Relaxed surfaces of Mn4Al11 (P-1)

Miller indices refer to the conventional cell with roughly a = 5.1 Å, b = 5.1 Å, c = 8.9 Å, alpha = 74.9°, beta = 89.3°, gamma = 79.5°. A slab's termination, or an adsorbate's site, needn't be the most stable one. Unless it was free, the lattice is the bulk crystal's, which may come from another functional.

A (001) slab with O added as an adsorbate (Al11Mn4O, net moment 5.3 μB), relaxed in RPBE with the first 8 atoms held:
16
Lattice="5.0598 0 0 0.9165 5.0456 0 0 0 21.1582" pbc="T T F"
Al 4.133 0.06 5.986
Mn 1.665 0.726 5.991
Al 2.576 3.231 6.02
Al 5.128 2.452 6.676
Al 2.781 1.591 8.243
Mn 3.944 4.052 8.165
Al 1.484 4.785 8.25
Al 5.309 2.404 9.329
Al 4.041 0.049 10.38
Al 2.784 3.243 10.391
Mn 1.577 0.787 10.657
Al 5.472 2.531 11.977
Mn 3.757 4.22 12.567
Al 2.96 1.803 12.757
Al 1.29 4.866 12.795
O 3.938 0.505 13.634

A (001) slab with O added as an adsorbate (Al11Mn4O, net moment 5.2 μB), relaxed in RPBE with the first 8 atoms held:
16
Lattice="5.0598 0 0 0.9165 5.0456 0 0 0 21.1582" pbc="T T F"
Al 4.133 0.06 5.986
Mn 1.665 0.726 5.991
Al 2.576 3.231 6.02
Al 5.128 2.452 6.676
Al 2.781 1.591 8.243
Mn 3.944 4.052 8.165
Al 1.484 4.785 8.25
Al 5.309 2.404 9.329
Al 4.064 0.032 10.421
Al 2.777 3.223 10.428
Mn 1.606 0.756 10.491
Al 5.445 2.332 11.958
Al 2.872 1.547 12.733
Al 1.461 4.789 12.738
Mn 3.937 4.04 12.754
O 1.972 0.295 13.815
